Relaxed surfaces of SrGa2 (P6/mmm)

Miller indices refer to the conventional cell with roughly a = 4.3 Å, c = 4.8 Å. A slab's termination, or an adsorbate's site, needn't be the most stable one. Unless it was free, the lattice is the bulk crystal's, which may come from another functional.

A (10-11) slab with Sr4 beyond the crystal's formula (16 Ga and 12 Sr atoms), relaxed in r2SCAN:
28
Lattice="4.3134 0 0 0 12.1326 0 0 0 33.0597" pbc="T T F"
Sr 0 0.85 7.948
Ga 2.157 1.458 10.159
Sr 2.157 10.252 10.714
Sr 0 3.95 10.861
Ga 0 0.525 11.148
Ga 0 10.961 13.046
Ga 2.157 4.961 13.101
Sr 2.157 1.499 13.639
Sr 0 7.511 13.58
Ga 2.157 10.181 14.048
Ga 0 4.137 14.116
Ga 2.157 8.635 15.984
Ga 0 2.571 16.062
Sr 2.157 5.232 16.53
Sr 0 11.298 16.53
Ga 0 7.892 16.997
Ga 2.157 1.828 17.076
Ga 0 6.326 18.943
Ga 2.157 0.282 19.012
Sr 2.157 8.965 19.421
Sr 0 2.953 19.48
Ga 2.157 5.502 19.958
Ga 0 11.636 20.013
Ga 0 9.939 21.912
Sr 0 6.514 22.198
Sr 2.157 0.212 22.346
Ga 2.157 9.005 22.901
Sr 0 9.614 25.112

A (10-11) slab with Sr2 beyond the crystal's formula (8 Ga and 6 Sr atoms), relaxed in r2SCAN:
14
Lattice="4.3134 0 0 2.1567 6.0663 0 0 0 30.1164" pbc="T T F"
Sr 4.313 0.647 7.923
Ga 2.157 1.169 10.118
Sr 4.313 3.804 10.694
Ga 4.313 0.35 11.132
Ga 2.157 4.897 13.1
Sr 2.157 1.472 13.593
Ga 4.313 4.12 14.089
Ga 4.313 2.577 16.027
Sr 2.157 5.225 16.523
Ga 2.157 1.8 17.016
Ga 2.157 0.281 18.984
Sr 4.313 2.894 19.422
Ga 2.157 5.528 19.999
Sr 4.313 6.051 22.193

A (10-11) slab with Sr5 beyond the crystal's formula (14 Ga and 12 Sr atoms), relaxed in r2SCAN:
26
Lattice="4.3134 0 0 0 12.1326 0 0 0 33.0597" pbc="T T F"
Sr 1.991 1.276 8.746
Sr 1.991 10.067 10.816
Ga 4.148 0.403 10.885
Sr 4.148 4.189 10.88
Ga 4.148 10.935 13.038
Ga 1.991 4.999 13.112
Sr 1.991 1.47 13.461
Sr 4.148 7.527 13.697
Ga 4.148 4.143 14.096
Ga 1.991 10.188 14.093
Ga 4.148 2.531 15.968
Ga 1.991 8.664 16.081
Sr 1.991 5.232 16.53
Sr 4.148 11.298 16.53
Ga 1.991 1.8 16.978
Ga 4.148 7.933 17.092
Ga 1.991 0.276 18.967
Ga 4.148 6.32 18.964
Sr 4.148 2.937 19.362
Sr 1.991 8.993 19.599
Ga 1.991 5.464 19.947
Ga 4.148 11.662 20.022
Sr 1.991 0.396 22.244
Sr 4.148 6.274 22.18
Ga 4.148 10.061 22.174
Sr 1.991 9.187 24.313

A (10-11) slab with Sr2 beyond the crystal's formula (16 Ga and 10 Sr atoms), relaxed in r2SCAN:
26
Lattice="4.3134 0 0 0 12.1326 0 0 0 28.1542" pbc="T T F"
Ga 2.157 1.604 7.934
Sr 0 3.951 8.346
Sr 2.157 10.38 8.262
Ga 0 0.547 8.608
Ga 2.157 4.938 10.624
Ga 0 10.924 10.562
Sr 0 7.491 11.116
Sr 2.157 1.503 11.214
Ga 2.157 10.168 11.575
Ga 0 4.15 11.668
Ga 2.157 8.655 13.538
Ga 0 2.569 13.613
Sr 2.157 5.232 14.077
Sr 0 11.298 14.077
Ga 0 7.895 14.541
Ga 2.157 1.809 14.616
Ga 0 6.313 16.486
Ga 2.157 0.295 16.579
Sr 2.157 8.961 16.94
Sr 0 2.973 17.038
Ga 2.157 5.526 17.53
Ga 0 11.672 17.592
Ga 0 9.917 19.546
Sr 0 6.512 19.808
Sr 2.157 0.083 19.892
Ga 2.157 8.859 20.22

A (10-11) slab with Sr3 beyond the crystal's formula (18 Ga and 12 Sr atoms), relaxed in r2SCAN:
30
Lattice="4.3134 0 0 0 12.1326 0 0 0 30.1164" pbc="T T F"
Sr 2.157 6.851 7.72
Sr 0 0.164 7.988
Ga 0 9.101 8.295
Ga 2.157 1.22 10.119
Ga 0 7.244 10.07
Sr 0 3.809 10.612
Sr 2.157 9.912 10.728
Ga 2.157 6.395 11.058
Ga 0 0.385 11.154
Ga 2.157 4.889 13.057
Ga 0 10.986 13.148
Sr 2.157 1.481 13.567
Sr 0 7.532 13.573
Ga 0 4.141 14.066
Ga 2.157 10.179 14.115
Ga 0 2.585 16.001
Ga 2.157 8.623 16.05
Sr 2.157 5.232 16.544
Sr 0 11.283 16.549
Ga 2.157 1.778 16.968
Ga 0 7.875 17.06
Ga 2.157 0.246 18.962
Ga 0 6.368 19.058
Sr 0 2.852 19.388
Sr 2.157 8.955 19.505
Ga 2.157 5.52 20.046
Ga 0 11.544 19.997
Ga 2.157 3.663 21.822
Sr 2.157 0.467 22.129
Sr 0 5.913 22.396

A (10-11) slab with Sr2 beyond the crystal's formula (16 Ga and 10 Sr atoms), relaxed in r2SCAN:
26
Lattice="4.3134 0 0 0 12.1326 0 0 0 30.1164" pbc="T T F"
Sr 0 0.535 7.93
Ga 2.157 1.122 10.087
Ga 0 7.338 10.34
Sr 0 3.815 10.652
Sr 2.157 9.823 10.701
Ga 2.157 6.349 10.987
Ga 0 0.323 11.127
Ga 2.157 4.876 13.031
Ga 0 10.953 13.125
Sr 2.157 1.451 13.561
Sr 0 7.554 13.635
Ga 0 4.123 14.055
Ga 2.157 10.188 14.122
Ga 0 2.576 15.995
Ga 2.157 8.641 16.061
Sr 2.157 5.21 16.481
Sr 0 11.313 16.556
Ga 2.157 1.811 16.992
Ga 0 7.888 17.085
Ga 2.157 0.308 18.989
Ga 0 6.415 19.13
Sr 0 2.941 19.416
Sr 2.157 8.949 19.465
Ga 2.157 5.426 19.776
Ga 0 11.642 20.029
Sr 2.157 0.096 22.186

A (10-11) slab with Sr6 beyond the crystal's formula (16 Ga and 14 Sr atoms), relaxed in r2SCAN:
30
Lattice="4.3134 0 0 0 12.1326 0 0 0 36.0029" pbc="T T F"
Sr 0 0.74 10.039
Sr 0 4.914 10.804
Sr 2.157 9.398 10.837
Ga 0 10.937 12.835
Ga 2.157 4.964 13.095
Sr 2.157 1.468 13.626
Sr 0 7.558 13.793
Ga 0 4.111 14.031
Ga 2.157 10.194 14.034
Ga 0 2.589 16.013
Ga 2.157 8.684 16.058
Sr 0 11.289 16.486
Sr 2.157 5.231 16.576
Ga 2.157 1.813 16.99
Ga 0 7.901 17.08
Ga 2.157 0.263 18.923
Ga 0 6.35 19.013
Sr 0 2.932 19.427
Sr 2.157 9.006 19.517
Ga 0 11.612 19.945
Ga 2.157 5.575 19.99
Ga 2.157 4.052 21.972
Ga 0 10.102 21.969
Sr 2.157 0.606 22.21
Sr 0 6.695 22.377
Ga 0 3.199 22.908
Ga 2.157 9.359 23.168
Sr 2.157 3.249 25.199
Sr 0 10.898 25.166
Sr 2.157 7.423 25.964
